Relaxed crystal structures

CoMnO2 (P21/c), relaxed in r2SCAN+U:
{"group": "P2_1/c", "cell": {"a": 5.628, "b": 6.56, "c": 5.733, "beta": 88.49}, "sites": [["Mn", "4e", 0.1839, 0.1288, 0.0934], ["Co", "4e", 0.6777, 0.1356, 0.4134], ["O", "4e", 0.3204, 0.1295, 0.4152], ["O", "4e", 0.8132, 0.1407, 0.0946]]}

MnO (Pbca), relaxed in PBE+U:
{"group": "Pbca", "cell": {"a": 6.74, "b": 5.974, "c": 5.808}, "sites": [["Mn", "8c", 0.1333, 0.0961, 0.1774], ["O", "8c", 0.1336, 0.414, 0.3127]]}

MnO (P63/mmc), relaxed in r2SCAN+U:
{"group": "P6_3/mmc", "cell": {"a": 3.62, "c": 4.477}, "sites": [["Mn", "2c", "1/3", "2/3", 0.25], ["O", "2d", "1/3", "2/3", 0.75]]}

ZnMn3O4 (P-1), relaxed in r2SCAN+U:
{"group": "P-1", "cell": {"a": 6.687, "b": 5.782, "c": 5.606, "alpha": 90.49, "beta": 90.63, "gamma": 90.22}, "sites": [["Zn", "2i", 0.1301, 0.0847, 0.1818], ["Mn", "2i", 0.3684, 0.9216, 0.6882], ["Mn", "2i", 0.866, 0.5894, 0.319], ["Mn", "2i", 0.6376, 0.4164, 0.818], ["O", "2i", 0.1283, 0.3973, 0.3108], ["O", "2i", 0.3707, 0.5938, 0.8103], ["O", "2i", 0.8726, 0.9107, 0.1785], ["O", "2i", 0.6428, 0.0866, 0.6883]]}

MnO (P63/mmc), relaxed in r2SCAN+U:
{"group": "P6_3/mmc", "cell": {"a": 3.12, "c": 10.446}, "sites": [["Mn", "4f", "1/3", "2/3", 0.1222], ["O", "2a", 0, 0, 0], ["O", "2d", "1/3", "2/3", 0.75]]}

MnO (R-3m), relaxed in r2SCAN+U:
{"group": "R-3m", "cell": {"a": 3.133, "c": 46.554}, "sites": [["Mn", "6c", 0, 0, 0.3607], ["Mn", "6c", 0, 0, 0.4179], ["Mn", "6c", 0, 0, 0.1941], ["O", "3a", 0, 0, 0], ["O", "6c", 0, 0, 0.2774], ["O", "6c", 0, 0, 0.1119], ["O", "3b", 0, 0, 0.5]]}
